Relaxed structures from a DFT study of interstitial B at the Frank partial of interstitial type in Si (Fd-3m)

They can include metastable forms and reference structures, such as a clean host or a free molecule. Learned potentials proposed many of the starting structures, and made any amorphous part.

The defect in the dipole's cell (BSi624, net moment 1 μB), relaxed in r2SCAN:
625
Lattice="20.0514 -20.3168 -0.0005 20.2121 20.3168 -0.0013 0 0 15.3992" pbc="T T T"
Si 25.361 -12.391 0.02
Si 18.657 -9.749 0.026
Si 14.119 -9.153 0.018
Si 20.905 -9.002 0.04
Si 29.989 4.238 0.006
Si 25.576 6.775 0.036
Si 18.799 9.022 0.034
Si 25.587 9.171 0.003
Si 21.048 9.77 0.016
Si 14.333 12.404 0.014
Si 25.376 -10.046 0.052
Si 27.659 -9.515 0.09
Si 27.654 -7.131 0.098
Si 14.133 -6.764 0.051
Si 20.93 -6.651 0.073
Si 29.914 -6.542 0.101
Si 23.211 -5.962 0.085
Si 16.368 -5.894 0.07
Si 29.926 -4.138 0.13
Si 23.26 -3.584 0.115
Si 16.381 -3.515 0.116
Si 25.556 -2.876 0.131
Si 11.796 -2.81 0.123
Si 18.659 -2.736 0.119
Si 21.047 2.749 0.114
Si 27.944 2.863 0.12
Si 23.331 3.525 0.1
Si 16.454 3.606 0.131
Si 23.339 5.906 0.059
Si 16.497 5.982 0.092
Si 9.778 6.562 0.127
Si 18.777 6.671 0.072
Si 12.042 7.145 0.111
Si 12.038 9.527 0.09
Si 14.321 10.06 0.052
Si 25.615 -0.456 0.212
Si 18.712 -0.364 0.18
Si 20.99 0.377 0.17
Si 14.167 2.896 0.161
Si 9.759 4.165 0.175
Si 27.921 0.35 0.337
Si 14.172 0.475 0.274
Si 11.911 -0.294 0.426
Si 8.297 -1.339 1.479
Si 6.01 -1.137 1.606
Si 33.723 1.18 1.63
Si 33.738 -1.086 1.669
Si 5.949 1.125 1.664
Si 31.433 1.459 1.682
Si 22.079 18.347 1.739
Si 19.762 -19.146 1.774
Si 6.384 -4.769 1.848
Si 8.501 -3.634 1.847
Si 35.842 -1.934 1.75
Si 3.84 1.956 1.75
Si 37.837 1.989 1.772
Si 22.128 16.006 1.841
Si 19.931 19.158 1.756
Si 24.12 -16.062 1.878
Si 17.578 -15.986 1.865
Si 19.77 -15.197 1.873
Si 26.445 -13.251 1.944
Si 13.096 -13.179 1.894
Si 19.763 -12.866 1.911
Si 15.278 -12.214 1.908
Si 21.996 -12.14 1.925
Si 15.279 -9.86 1.939
Si 10.808 -9.561 1.911
Si 10.853 -7.185 1.901
Si 33.325 -4.713 1.887
Si 35.622 -4.235 1.869
Si 31.205 3.747 1.921
Si 6.364 4.74 1.901
Si 33.341 4.818 1.876
Si 28.837 7.242 1.923
Si 22.198 9.028 1.944
Si 28.884 9.613 1.915
Si 24.428 9.882 1.926
Si 17.702 12.161 1.913
Si 24.432 12.241 1.89
Si 19.938 12.884 1.898
Si 26.614 13.222 1.875
Si 13.248 13.274 1.932
Si 19.933 15.215 1.857
Si 28.741 -10.437 2.019
Si 22.016 -9.804 1.961
Si 24.291 -9.178 1.979
Si 17.508 -9.009 1.953
Si 30.997 -7.482 2.014
Si 24.312 -6.813 2.008
Si 17.522 -6.648 1.989
Si 26.592 -6.195 2.027
Si 12.975 -6.025 1.979
Si 19.786 -5.876 2.001
Si 12.964 -3.59 2.039
Si 19.82 -3.512 2.036
Si 22.111 -2.783 2.043
Si 15.225 -2.733 2.047
Si 24.487 2.751 2.034
Si 19.89 3.53 2.035
Si 26.745 3.617 2.03
Si 19.921 5.894 1.998
Si 26.728 6.054 1.975
Si 13.11 6.208 2.039
Si 22.185 6.665 1.98
Si 15.39 6.829 2.014
Si 8.696 7.499 2.035
Si 15.41 9.193 1.978
Si 17.685 9.824 1.955
Si 10.955 10.452 2.015
Si 26.633 -3.786 2.054
Si 28.91 -3.136 2.098
Si 22.159 -0.407 2.084
Si 17.569 0.424 2.11
Si 24.444 0.353 2.112
Si 17.6 2.8 2.057
Si 10.793 3.157 2.134
Si 13.071 3.801 2.077
Si 15.302 -0.338 2.17
Si 28.864 -0.693 2.373
Si 10.872 0.719 2.426
Si 8.821 -0.068 3.342
Si 30.87 0.073 3.415
Si 5.032 -1.93 3.553
Si 32.552 -1.578 3.592
Si 7.147 1.595 3.586
Si 34.678 1.957 3.588
Si 20.767 -18.342 3.704
Si 2.877 -1.161 3.655
Si 36.843 -1.138 3.678
Si 2.85 1.153 3.68
Si 36.825 1.176 3.68
Si 18.927 18.355 3.69
Si 20.84 -16 3.792
Si 23.055 -15.262 3.807
Si 16.481 -15.218 3.793
Si 16.439 -12.897 3.829
Si 23.083 -12.949 3.847
Si 18.651 -12.093 3.839
Si 11.956 -10.222 3.836
Si 9.704 -6.535 3.816
Si 5.182 -4.219 3.765
Si 9.723 -4.146 3.797
Si 32.249 -3.864 3.815
Si 7.446 3.88 3.823
Si 34.526 4.245 3.792
Si 29.984 6.588 3.84
Si 32.127 7.733 3.821
Si 27.737 10.259 3.839
Si 21.051 12.11 3.826
Si 27.781 12.62 3.811
Si 23.265 12.915 3.812
Si 16.612 12.963 3.837
Si 23.226 15.238 3.771
Si 16.639 15.277 3.797
Si 18.857 16.012 3.778
Si 25.361 -12.392 3.87
Si 25.375 -10.049 3.902
Si 18.652 -9.753 3.875
Si 27.659 -9.519 3.94
Si 14.118 -9.157 3.866
Si 20.9 -9.007 3.889
Si 27.654 -7.137 3.948
Si 14.133 -6.766 3.9
Si 20.923 -6.656 3.922
Si 23.201 -5.969 3.935
Si 16.368 -5.895 3.917
Si 29.963 4.206 3.852
Si 23.333 5.911 3.912
Si 16.498 5.981 3.941
Si 18.778 6.671 3.921
Si 25.566 6.787 3.896
Si 18.8 9.023 3.883
Si 25.581 9.18 3.86
Si 12.038 9.526 3.936
Si 21.05 9.769 3.866
Si 14.321 10.062 3.898
Si 14.333 12.407 3.859
Si 29.918 -6.554 3.956
Si 29.937 -4.156 3.988
Si 23.244 -3.593 3.967
Si 16.381 -3.515 3.962
Si 25.531 -2.884 3.985
Si 11.796 -2.81 3.974
Si 18.66 -2.736 3.963
Si 18.717 -0.364 4.019
Si 20.997 0.378 4.002
Si 21.043 2.751 3.963
Si 27.904 2.837 3.969
Si 14.167 2.896 4.01
Si 23.323 3.529 3.953
Si 16.454 3.605 3.98
Si 9.758 4.164 4.024
Si 9.778 6.561 3.975
Si 12.042 7.144 3.959
Si 25.53 -0.461 4.084
Si 14.17 0.475 4.122
Si 27.791 0.311 4.216
Si 11.911 -0.294 4.274
Si 8.294 -1.339 5.331
Si 31.395 1.366 5.354
Si 6.005 -1.137 5.458
Si 33.742 -1.106 5.524
Si 5.95 1.125 5.52
Si 33.682 1.156 5.477
Si 19.747 -19.146 5.623
Si 35.848 -1.943 5.604
Si 3.84 1.954 5.609
Si 37.814 1.984 5.619
Si 22.087 18.348 5.592
Si 19.941 19.159 5.611
Si 24.121 -16.064 5.729
Si 17.568 -15.991 5.711
Si 19.762 -15.202 5.721
Si 13.084 -13.2 5.742
Si 10.854 -7.191 5.75
Si 6.383 -4.768 5.704
Si 33.325 -4.73 5.743
Si 35.622 -4.243 5.721
Si 8.5 -3.633 5.7
Si 31.194 3.66 5.736
Si 33.314 4.791 5.722
Si 24.43 12.243 5.745
Si 19.939 12.883 5.748
Si 26.613 13.222 5.734
Si 19.935 15.214 5.707
Si 22.13 16.005 5.69
Si 26.443 -13.255 5.793
Si 19.757 -12.871 5.76
Si 15.267 -12.227 5.756
Si 21.991 -12.146 5.775
Si 15.273 -9.87 5.788
Si 22.009 -9.811 5.81
Si 10.809 -9.569 5.76
Si 24.284 -9.186 5.828
Si 17.5 -9.017 5.802
Si 17.515 -6.656 5.838
Si 12.975 -6.029 5.828
Si 19.776 -5.883 5.849
Si 6.364 4.737 5.752
Si 26.722 6.046 5.827
Si 22.184 6.667 5.835
Si 28.839 7.221 5.774
Si 22.197 9.03 5.797
Si 15.411 9.191 5.824
Si 28.886 9.598 5.764
Si 17.686 9.82 5.805
Si 24.426 9.885 5.784
Si 17.705 12.155 5.765
Si 13.249 13.26 5.785
Si 28.74 -10.445 5.868
Si 30.999 -7.501 5.863
Si 24.302 -6.824 5.857
Si 26.582 -6.208 5.875
Si 26.615 -3.802 5.899
Si 12.964 -3.592 5.888
Si 19.805 -3.52 5.885
Si 28.893 -3.158 5.94
Si 22.09 -2.791 5.892
Si 15.225 -2.734 5.895
Si 22.111 -0.414 5.939
Si 24.469 2.745 5.888
Si 17.598 2.8 5.907
Si 19.888 3.531 5.886
Si 26.73 3.606 5.886
Si 13.072 3.801 5.926
Si 19.92 5.895 5.85
Si 13.11 6.208 5.888
Si 15.39 6.827 5.862
Si 8.695 7.494 5.885
Si 10.955 10.439 5.864
Si 15.302 -0.339 6.015
Si 24.372 0.347 5.971
Si 17.567 0.424 5.951
Si 10.793 3.157 5.984
Si 28.811 -0.717 6.214
Si 10.876 0.719 6.276
Si 8.827 -0.069 7.191
Si 30.845 0.077 7.173
Si 5.028 -1.925 7.407
Si 32.524 -1.584 7.43
Si 7.155 1.595 7.435
Si 34.638 1.941 7.436
Si 2.872 -1.159 7.512
Si 36.848 -1.138 7.527
Si 2.833 1.154 7.533
Si 36.796 1.175 7.53
Si 18.931 18.355 7.541
Si 20.745 -18.345 7.559
Si 20.832 -16.003 7.641
Si 16.469 -15.227 7.64
Si 5.177 -4.214 7.617
Si 9.725 -4.149 7.646
Si 34.513 4.233 7.636
Si 23.222 15.241 7.624
Si 16.644 15.273 7.645
Si 18.859 16.012 7.627
Si 23.049 -15.267 7.656
Si 23.077 -12.954 7.696
Si 16.431 -12.905 7.677
Si 25.356 -12.4 7.719
Si 18.643 -12.101 7.688
Si 11.955 -10.23 7.685
Si 18.645 -9.761 7.724
Si 14.115 -9.163 7.716
Si 20.892 -9.016 7.738
Si 14.131 -6.771 7.75
Si 9.706 -6.54 7.665
Si 32.235 -3.873 7.662
Si 7.447 3.88 7.673
Si 29.973 4.154 7.69
Si 29.995 6.55 7.683
Si 32.124 7.722 7.669
Si 18.798 9.023 7.736
Si 25.585 9.172 7.713
Si 21.047 9.77 7.718
Si 14.323 10.052 7.747
Si 27.746 10.241 7.695
Si 21.048 12.111 7.679
Si 14.338 12.393 7.707
Si 27.786 12.608 7.664
Si 23.261 12.919 7.665
Si 16.615 12.959 7.687
Si 25.368 -10.058 7.751
Si 27.653 -9.532 7.788
Si 27.644 -7.154 7.795
Si 20.911 -6.666 7.771
Si 29.911 -6.579 7.798
Si 23.188 -5.984 7.784
Si 16.364 -5.899 7.768
Si 29.921 -4.191 7.821
Si 23.222 -3.609 7.814
Si 16.377 -3.519 7.813
Si 25.504 -2.911 7.829
Si 11.798 -2.811 7.823
Si 18.653 -2.739 7.815
Si 21.038 2.75 7.816
Si 27.893 2.812 7.818
Si 23.321 3.529 7.81
Si 16.454 3.606 7.831
Si 23.335 5.909 7.765
Si 16.497 5.983 7.792
Si 9.778 6.56 7.826
Si 18.776 6.671 7.773
Si 25.574 6.777 7.755
Si 12.043 7.142 7.81
Si 12.039 9.523 7.788
Si 25.468 -0.487 7.916
Si 18.694 -0.366 7.87
Si 20.96 0.377 7.853
Si 14.167 2.896 7.861
Si 9.759 4.164 7.875
Si 27.711 0.277 8.028
Si 14.176 0.475 7.972
Si 11.915 -0.294 8.125
Si 8.3 -1.339 9.179
Si 31.355 1.335 9.15
Si 6.012 -1.136 9.307
Si 33.742 -1.113 9.35
Si 33.645 1.149 9.337
Si 35.85 -1.943 9.449
Si 5.954 1.125 9.365
Si 22.076 18.351 9.447
Si 19.719 -19.145 9.479
Si 6.383 -4.767 9.549
Si 8.501 -3.634 9.548
Si 3.844 1.955 9.451
Si 37.777 1.979 9.48
Si 22.125 16.008 9.543
Si 19.926 19.16 9.47
Si 24.12 -16.063 9.578
Si 17.558 -15.995 9.561
Si 19.753 -15.208 9.57
Si 26.443 -13.254 9.644
Si 13.079 -13.21 9.591
Si 19.749 -12.878 9.609
Si 15.263 -12.233 9.606
Si 21.982 -12.156 9.624
Si 15.271 -9.875 9.638
Si 10.81 -9.575 9.61
Si 10.855 -7.196 9.599
Si 33.334 -4.747 9.574
Si 35.625 -4.244 9.565
Si 31.192 3.626 9.6
Si 6.364 4.738 9.602
Si 33.309 4.778 9.57
Si 28.868 7.18 9.636
Si 22.196 9.029 9.647
Si 28.899 9.569 9.618
Si 24.425 9.884 9.631
Si 17.701 12.16 9.62
Si 24.43 12.243 9.593
Si 19.936 12.886 9.6
Si 13.252 13.248 9.628
Si 26.612 13.224 9.578
Si 19.93 15.218 9.561
Si 28.739 -10.444 9.719
Si 21.997 -9.824 9.66
Si 24.269 -9.208 9.678
Si 17.498 -9.02 9.653
Si 30.999 -7.499 9.714
Si 24.277 -6.853 9.706
Si 17.512 -6.659 9.689
Si 26.551 -6.254 9.723
Si 12.976 -6.03 9.678
Si 19.773 -5.887 9.701
Si 26.559 -3.869 9.743
Si 12.965 -3.593 9.738
Si 19.802 -3.523 9.736
Si 22.086 -2.796 9.744
Si 15.225 -2.735 9.747
Si 24.479 2.739 9.739
Si 19.887 3.529 9.739
Si 19.919 5.893 9.701
Si 26.74 6.027 9.682
Si 13.11 6.209 9.739
Si 22.183 6.666 9.686
Si 15.389 6.829 9.715
Si 8.695 7.495 9.735
Si 15.409 9.194 9.68
Si 17.684 9.823 9.659
Si 10.954 10.44 9.715
Si 28.821 -3.258 9.76
Si 22.079 -0.417 9.781
Si 24.323 0.345 9.797
Si 17.569 0.423 9.812
Si 17.598 2.8 9.759
Si 10.794 3.157 9.834
Si 26.759 3.583 9.753
Si 13.072 3.801 9.777
Si 15.303 -0.339 9.871
Si 28.641 -0.861 9.954
Si 10.877 0.719 10.125
Si 30.733 -0.244 10.706
Si 8.827 -0.068 11.04
Si 32.538 -1.641 11.248
Si 5.033 -1.927 11.253
Si 7.154 1.596 11.284
Si 34.568 1.947 11.311
Si 20.757 -18.343 11.394
Si 2.878 -1.159 11.358
Si 36.815 -1.131 11.388
Si 2.843 1.154 11.374
Si 36.74 1.182 11.391
Si 18.905 18.362 11.4
Si 20.832 -16.001 11.489
Si 23.049 -15.265 11.506
Si 16.465 -15.226 11.49
Si 23.078 -12.952 11.546
Si 16.429 -12.904 11.528
Si 18.642 -12.101 11.538
Si 11.96 -10.23 11.534
Si 9.706 -6.539 11.513
Si 5.179 -4.216 11.464
Si 9.726 -4.149 11.495
Si 32.251 -3.916 11.495
Si 7.447 3.881 11.523
Si 34.504 4.243 11.494
Si 32.136 7.724 11.525
Si 27.743 10.246 11.53
Si 21.049 12.111 11.528
Si 27.785 12.612 11.505
Si 23.262 12.919 11.513
Si 16.609 12.969 11.543
Si 23.223 15.241 11.472
Si 16.632 15.286 11.503
Si 18.85 16.018 11.48
Si 25.358 -12.397 11.57
Si 25.37 -10.054 11.602
Si 18.645 -9.761 11.575
Si 27.655 -9.528 11.641
Si 14.119 -9.16 11.567
Si 20.892 -9.018 11.589
Si 27.647 -7.148 11.648
Si 14.133 -6.769 11.6
Si 20.909 -6.669 11.623
Si 23.185 -5.99 11.635
Si 16.367 -5.896 11.619
Si 30.064 4.098 11.614
Si 23.338 5.906 11.612
Si 16.497 5.982 11.643
Si 30.031 6.511 11.555
Si 18.776 6.67 11.623
Si 25.575 6.777 11.594
Si 18.798 9.022 11.586
Si 25.585 9.172 11.557
Si 12.038 9.526 11.64
Si 21.047 9.77 11.567
Si 14.321 10.062 11.603
Si 14.331 12.407 11.566
Si 29.912 -6.569 11.651
Si 29.931 -4.176 11.664
Si 23.217 -3.619 11.668
Si 16.38 -3.517 11.665
Si 25.496 -2.926 11.676
Si 11.797 -2.811 11.673
Si 18.658 -2.738 11.669
Si 25.389 -0.515 11.727
Si 18.709 -0.365 11.731
Si 20.985 0.376 11.723
Si 21.043 2.749 11.667
Si 27.959 2.746 11.683
Si 14.167 2.896 11.712
Si 23.325 3.524 11.657
Si 16.454 3.605 11.682
Si 9.759 4.165 11.725
Si 9.778 6.562 11.676
Si 12.042 7.144 11.661
Si 27.612 0.226 11.817
Si 14.174 0.475 11.824
Si 11.913 -0.294 11.976
Si 30.293 0.886 12.643
Si 8.299 -1.339 13.028
Si 6.011 -1.136 13.156
Si 33.647 -1.046 13.204
Si 5.952 1.125 13.214
Si 33.552 1.223 13.235
Si 19.739 -19.144 13.311
Si 35.767 -1.901 13.302
Si 3.842 1.955 13.299
Si 37.804 1.984 13.303
Si 22.083 18.349 13.291
Si 19.936 19.162 13.311
Si 24.12 -16.062 13.427
Si 17.564 -15.99 13.408
Si 19.759 -15.201 13.419
Si 10.855 -7.192 13.447
Si 6.384 -4.769 13.397
Si 35.607 -4.213 13.419
Si 8.501 -3.634 13.396
Si 33.348 4.852 13.444
Si 24.431 12.242 13.441
Si 19.937 12.885 13.448
Si 26.613 13.222 13.424
Si 19.931 15.217 13.406
Si 22.127 16.007 13.39
Si 26.444 -13.253 13.494
Si 13.107 -13.158 13.452
Si 19.758 -12.869 13.458
Si 15.284 -12.205 13.461
Si 21.993 -12.141 13.474
Si 15.283 -9.854 13.49
Si 22.014 -9.805 13.51
Si 10.811 -9.571 13.455
Si 24.291 -9.177 13.529
Si 17.508 -9.007 13.504
Si 17.52 -6.649 13.54
Si 12.976 -6.028 13.527
Si 33.318 -4.72 13.451
Si 6.364 4.738 13.451
Si 19.92 5.893 13.55
Si 26.74 6.026 13.514
Si 22.185 6.665 13.532
Si 28.853 7.209 13.456
Si 22.198 9.028 13.495
Si 15.409 9.193 13.528
Si 28.891 9.589 13.452
Si 17.684 9.823 13.507
Si 24.427 9.884 13.477
Si 17.702 12.159 13.467
Si 13.245 13.268 13.492
Si 28.74 -10.442 13.57
Si 30.995 -7.491 13.568
Si 24.314 -6.811 13.556
Si 26.597 -6.187 13.572
Si 19.781 -5.879 13.553
Si 26.645 -3.772 13.592
Si 12.965 -3.592 13.588
Si 19.811 -3.516 13.59
Si 28.937 -3.12 13.607
Si 22.098 -2.79 13.6
Si 15.226 -2.734 13.597
Si 24.492 2.737 13.581
Si 17.599 2.8 13.609
Si 19.889 3.529 13.588
Si 26.763 3.577 13.571
Si 31.308 3.639 13.572
Si 13.072 3.802 13.627
Si 13.109 6.209 13.589
Si 15.389 6.829 13.564
Si 8.696 7.496 13.586
Si 10.954 10.446 13.567
Si 22.13 -0.414 13.655
Si 15.303 -0.339 13.722
Si 24.402 0.339 13.689
Si 17.57 0.423 13.663
B 31.706 1.705 13.672
Si 10.793 3.157 13.684
Si 28.842 -0.636 13.756
Si 10.875 0.72 13.975
Si 8.825 -0.068 14.89
Si 31.115 0.402 15.036
Si 5.032 -1.927 15.103
Si 7.152 1.595 15.134
Si 34.701 1.952 15.113
Si 20.755 -18.341 15.242
Si 32.499 -1.533 15.152
Si 2.877 -1.159 15.206
Si 36.827 -1.132 15.218
Si 2.841 1.155 15.223
Si 36.841 1.181 15.24
Si 18.913 18.356 15.232
Si 20.835 -15.999 15.338
Si 16.488 -15.215 15.348
Si 5.179 -4.217 15.313
Si 9.725 -4.149 15.344
Si 34.541 4.242 15.343
Si 23.224 15.24 15.32
Si 16.634 15.288 15.341
Si 18.855 16.014 15.327
Si 23.052 -15.262 15.355
Si 16.445 -12.894 15.38
Si 23.082 -12.948 15.396
Si 18.655 -12.09 15.389
Si 11.956 -10.214 15.387
Si 9.706 -6.539 15.362
Si 32.231 -3.833 15.366
Si 7.447 3.88 15.373
Si 29.987 6.604 15.395
Si 32.13 7.746 15.375
Si 27.744 10.248 15.377
Si 21.05 12.111 15.376
Si 27.784 12.613 15.353
Si 23.263 12.918 15.361
Si 16.61 12.971 15.385
